Relaxed structures from a DFT study of CH3C(O)2CHC(CH3)O adsorbed on Ir(111)

They can include metastable forms and reference structures, such as a clean host or a free molecule. Learned potentials proposed many of the starting structures, and made any amorphous part.

A slab (C5H7Ir96O3), relaxed in rev-vdW-DF2 with the first 64 atoms held:
111
Lattice="10.9144 0 0 -5.4572 9.4522 0 0 0 30" pbc="T T F"
Ir 1.364 0.788 6
Ir 4.093 0.788 6
Ir 6.822 0.788 6
Ir 9.55 0.788 6
Ir 0 3.151 6
Ir 2.729 3.151 6
Ir 5.457 3.151 6
Ir 8.186 3.151 6
Ir -1.364 5.514 6
Ir 1.364 5.514 6
Ir 4.093 5.514 6
Ir 6.822 5.514 6
Ir -2.729 7.877 6
Ir 0 7.877 6
Ir 2.729 7.877 6
Ir 5.457 7.877 6
Ir 0 0 8.228
Ir 2.729 0 8.228
Ir 5.457 0 8.228
Ir 8.186 0 8.228
Ir -1.364 2.363 8.228
Ir 1.364 2.363 8.228
Ir 4.093 2.363 8.228
Ir 6.822 2.363 8.228
Ir -2.729 4.726 8.228
Ir 0 4.726 8.228
Ir 2.729 4.726 8.228
Ir 5.457 4.726 8.228
Ir -4.093 7.089 8.228
Ir -1.364 7.089 8.228
Ir 1.364 7.089 8.228
Ir 4.093 7.089 8.228
Ir 0 1.575 10.456
Ir 2.729 1.575 10.456
Ir 5.457 1.575 10.456
Ir 8.186 1.575 10.456
Ir -1.364 3.938 10.456
Ir 1.364 3.938 10.456
Ir 4.093 3.938 10.456
Ir 6.822 3.938 10.456
Ir -2.729 6.301 10.456
Ir 0 6.301 10.456
Ir 2.729 6.301 10.456
Ir 5.457 6.301 10.456
Ir -4.093 8.665 10.456
Ir -1.364 8.665 10.456
Ir 1.364 8.665 10.456
Ir 4.093 8.665 10.456
Ir 1.364 0.788 12.684
Ir 4.093 0.788 12.684
Ir 6.822 0.788 12.684
Ir 9.55 0.788 12.684
Ir 0 3.151 12.684
Ir 2.729 3.151 12.684
Ir 5.457 3.151 12.684
Ir 8.186 3.151 12.684
Ir -1.364 5.514 12.684
Ir 1.364 5.514 12.684
Ir 4.093 5.514 12.684
Ir 6.822 5.514 12.684
Ir -2.729 7.877 12.684
Ir 0 7.877 12.684
Ir 2.729 7.877 12.684
Ir 5.457 7.877 12.684
Ir 2.739 0.026 14.932
Ir 5.462 0.025 14.92
Ir -1.362 2.362 14.893
Ir 1.394 2.353 14.93
Ir 4.103 2.368 14.944
Ir 6.806 2.363 14.947
Ir 0.009 4.714 14.892
Ir 2.743 4.714 14.909
Ir 5.455 4.715 14.918
Ir 8.164 4.704 14.921
Ir -4.088 7.083 14.891
Ir -1.362 7.091 14.884
Ir 1.366 7.084 14.892
Ir 4.095 7.083 14.885
Ir -5.448 9.45 14.892
Ir 2.731 9.45 14.893
Ir 5.501 1.53 17.126
Ir 8.232 1.549 17.075
Ir -0.005 1.563 17.077
Ir -1.339 3.932 17.074
Ir 6.849 3.938 17.147
Ir 1.35 3.957 17.07
Ir -2.715 6.303 17.067
Ir 0.007 6.288 17.075
Ir 2.737 6.308 17.075
Ir 5.459 6.337 17.064
Ir -4.093 8.641 17.074
Ir -1.349 8.604 17.063
Ir 1.393 8.628 17.07
Ir 4.106 8.659 17.079
Ir 2.713 1.562 17.154
Ir 4.088 3.965 17.162
O 5.289 1.484 19.093
O 2.96 1.635 19.116
O 6.623 4.15 19.231
C 4.247 3.697 19.252
C 4.17 2.138 19.611
H 3.382 4.165 19.747
C 5.495 4.278 19.784
H 5.106 6.091 20.77
C 5.467 5.082 21.046
C 4.158 1.888 21.121
H 4.028 0.811 21.288
H 6.474 5.183 21.468
H 5.11 2.201 21.571
H 3.324 2.425 21.592
H 4.763 4.674 21.78

A slab (C5H7Ir96O3), relaxed in rev-vdW-DF2 with the first 64 atoms held:
111
Lattice="10.9144 0 0 -5.4572 9.4522 0 0 0 30" pbc="T T F"
Ir 1.364 0.788 6
Ir 4.093 0.788 6
Ir 6.822 0.788 6
Ir 9.55 0.788 6
Ir 0 3.151 6
Ir 2.729 3.151 6
Ir 5.457 3.151 6
Ir 8.186 3.151 6
Ir -1.364 5.514 6
Ir 1.364 5.514 6
Ir 4.093 5.514 6
Ir 6.822 5.514 6
Ir -2.729 7.877 6
Ir 0 7.877 6
Ir 2.729 7.877 6
Ir 5.457 7.877 6
Ir 0 0 8.228
Ir 2.729 0 8.228
Ir 5.457 0 8.228
Ir 8.186 0 8.228
Ir -1.364 2.363 8.228
Ir 1.364 2.363 8.228
Ir 4.093 2.363 8.228
Ir 6.822 2.363 8.228
Ir -2.729 4.726 8.228
Ir 0 4.726 8.228
Ir 2.729 4.726 8.228
Ir 5.457 4.726 8.228
Ir -4.093 7.089 8.228
Ir -1.364 7.089 8.228
Ir 1.364 7.089 8.228
Ir 4.093 7.089 8.228
Ir 0 1.575 10.456
Ir 2.729 1.575 10.456
Ir 5.457 1.575 10.456
Ir 8.186 1.575 10.456
Ir -1.364 3.938 10.456
Ir 1.364 3.938 10.456
Ir 4.093 3.938 10.456
Ir 6.822 3.938 10.456
Ir -2.729 6.301 10.456
Ir 0 6.301 10.456
Ir 2.729 6.301 10.456
Ir 5.457 6.301 10.456
Ir -4.093 8.665 10.456
Ir -1.364 8.665 10.456
Ir 1.364 8.665 10.456
Ir 4.093 8.665 10.456
Ir 1.364 0.788 12.684
Ir 4.093 0.788 12.684
Ir 6.822 0.788 12.684
Ir 9.55 0.788 12.684
Ir 0 3.151 12.684
Ir 2.729 3.151 12.684
Ir 5.457 3.151 12.684
Ir 8.186 3.151 12.684
Ir -1.364 5.514 12.684
Ir 1.364 5.514 12.684
Ir 4.093 5.514 12.684
Ir 6.822 5.514 12.684
Ir -2.729 7.877 12.684
Ir 0 7.877 12.684
Ir 2.729 7.877 12.684
Ir 5.457 7.877 12.684
Ir 0.007 0.005 14.897
Ir 2.735 0.025 14.926
Ir 5.466 0.003 14.897
Ir 8.196 0.025 14.93
Ir -1.358 2.37 14.925
Ir 1.361 2.366 14.903
Ir 4.074 2.35 14.928
Ir 6.854 2.352 14.935
Ir -2.705 4.712 14.919
Ir -0.007 4.708 14.93
Ir 2.715 4.706 14.895
Ir 5.462 4.713 14.89
Ir -4.087 7.096 14.887
Ir -1.36 7.089 14.896
Ir 1.37 7.084 14.888
Ir 4.089 7.091 14.889
Ir 0.013 1.542 17.08
Ir 5.476 1.562 17.083
Ir -1.372 3.995 17.127
Ir 4.116 3.96 17.065
Ir 6.787 3.963 17.067
Ir -2.736 6.329 17.069
Ir 0.026 6.321 17.078
Ir 2.732 6.296 17.072
Ir 5.465 6.3 17.076
Ir -4.087 8.635 17.067
Ir -1.336 8.642 17.079
Ir 4.109 8.614 17.066
Ir 1.366 8.652 17.081
Ir 2.764 1.567 17.165
Ir 8.207 1.562 17.183
Ir 1.38 3.929 17.178
O 8.57 1.688 19.118
C 0.077 1.979 19.127
O 2.447 2.066 19.087
O -1.452 3.847 19.095
C 1.325 2.863 19.17
C -1.299 2.541 19.587
H 0.288 1.033 19.655
H 2.419 4.486 20.07
C 1.483 3.935 20.23
H 0.636 4.632 20.219
C -1.472 2.575 21.106
H 1.538 3.446 21.22
H 8.439 2.957 21.333
H 9.54 1.559 21.512
H -0.726 3.228 21.573

A slab (C5H7Ir96O3), relaxed in rev-vdW-DF2 with the first 64 atoms held:
111
Lattice="10.9144 0 0 -5.4572 9.4522 0 0 0 30" pbc="T T F"
Ir 1.364 0.788 6
Ir 4.093 0.788 6
Ir 6.822 0.788 6
Ir 9.55 0.788 6
Ir 0 3.151 6
Ir 2.729 3.151 6
Ir 5.457 3.151 6
Ir 8.186 3.151 6
Ir -1.364 5.514 6
Ir 1.364 5.514 6
Ir 4.093 5.514 6
Ir 6.822 5.514 6
Ir -2.729 7.877 6
Ir 0 7.877 6
Ir 2.729 7.877 6
Ir 5.457 7.877 6
Ir 0 0 8.228
Ir 2.729 0 8.228
Ir 5.457 0 8.228
Ir 8.186 0 8.228
Ir -1.364 2.363 8.228
Ir 1.364 2.363 8.228
Ir 4.093 2.363 8.228
Ir 6.822 2.363 8.228
Ir -2.729 4.726 8.228
Ir 0 4.726 8.228
Ir 2.729 4.726 8.228
Ir 5.457 4.726 8.228
Ir -4.093 7.089 8.228
Ir -1.364 7.089 8.228
Ir 1.364 7.089 8.228
Ir 4.093 7.089 8.228
Ir 0 1.575 10.456
Ir 2.729 1.575 10.456
Ir 5.457 1.575 10.456
Ir 8.186 1.575 10.456
Ir -1.364 3.938 10.456
Ir 1.364 3.938 10.456
Ir 4.093 3.938 10.456
Ir 6.822 3.938 10.456
Ir -2.729 6.301 10.456
Ir 0 6.301 10.456
Ir 2.729 6.301 10.456
Ir 5.457 6.301 10.456
Ir -4.093 8.665 10.456
Ir -1.364 8.665 10.456
Ir 1.364 8.665 10.456
Ir 4.093 8.665 10.456
Ir 1.364 0.788 12.684
Ir 4.093 0.788 12.684
Ir 6.822 0.788 12.684
Ir 9.55 0.788 12.684
Ir 0 3.151 12.684
Ir 2.729 3.151 12.684
Ir 5.457 3.151 12.684
Ir 8.186 3.151 12.684
Ir -1.364 5.514 12.684
Ir 1.364 5.514 12.684
Ir 4.093 5.514 12.684
Ir 6.822 5.514 12.684
Ir -2.729 7.877 12.684
Ir 0 7.877 12.684
Ir 2.729 7.877 12.684
Ir 5.457 7.877 12.684
Ir 2.741 0.026 14.931
Ir 5.462 0.027 14.935
Ir -1.361 2.362 14.893
Ir 1.394 2.351 14.925
Ir 4.096 2.359 14.927
Ir 6.804 2.351 14.926
Ir 0.015 4.719 14.884
Ir 2.735 4.717 14.906
Ir 5.449 4.714 14.909
Ir 8.185 4.717 14.884
Ir -4.091 7.086 14.889
Ir -1.356 7.101 14.885
Ir 1.387 7.076 14.934
Ir 4.086 7.074 14.922
Ir -5.452 9.446 14.892
Ir 2.732 9.447 14.897
Ir -0.015 1.561 17.077
Ir 8.216 1.568 17.078
Ir -1.359 3.937 17.073
Ir 1.317 3.934 17.061
Ir 4.106 3.954 17.1
Ir 6.869 3.955 17.063
Ir -2.713 6.296 17.075
Ir -0.009 6.29 17.072
Ir 5.505 6.31 17.069
Ir -4.095 8.642 17.073
Ir -1.35 8.614 17.069
Ir 1.386 8.658 17.083
Ir 4.11 8.673 17.081
Ir 2.703 1.555 17.164
Ir 5.487 1.575 17.163
Ir 2.747 6.302 17.161
O 2.939 1.616 19.138
O 5.27 1.777 19.113
C 3.976 3.816 19.213
O 2.712 5.858 19.233
C 4.061 2.313 19.626
H 4.88 4.352 19.557
C 2.788 4.624 19.573
H 1.504 3.065 20.329
H 0.783 4.726 20.307
C 1.693 4.137 20.476
C 4.152 2.079 21.137
H 4.309 1.006 21.308
H 5.008 2.633 21.545
H 2.014 4.289 21.522
H 3.237 2.388 21.653
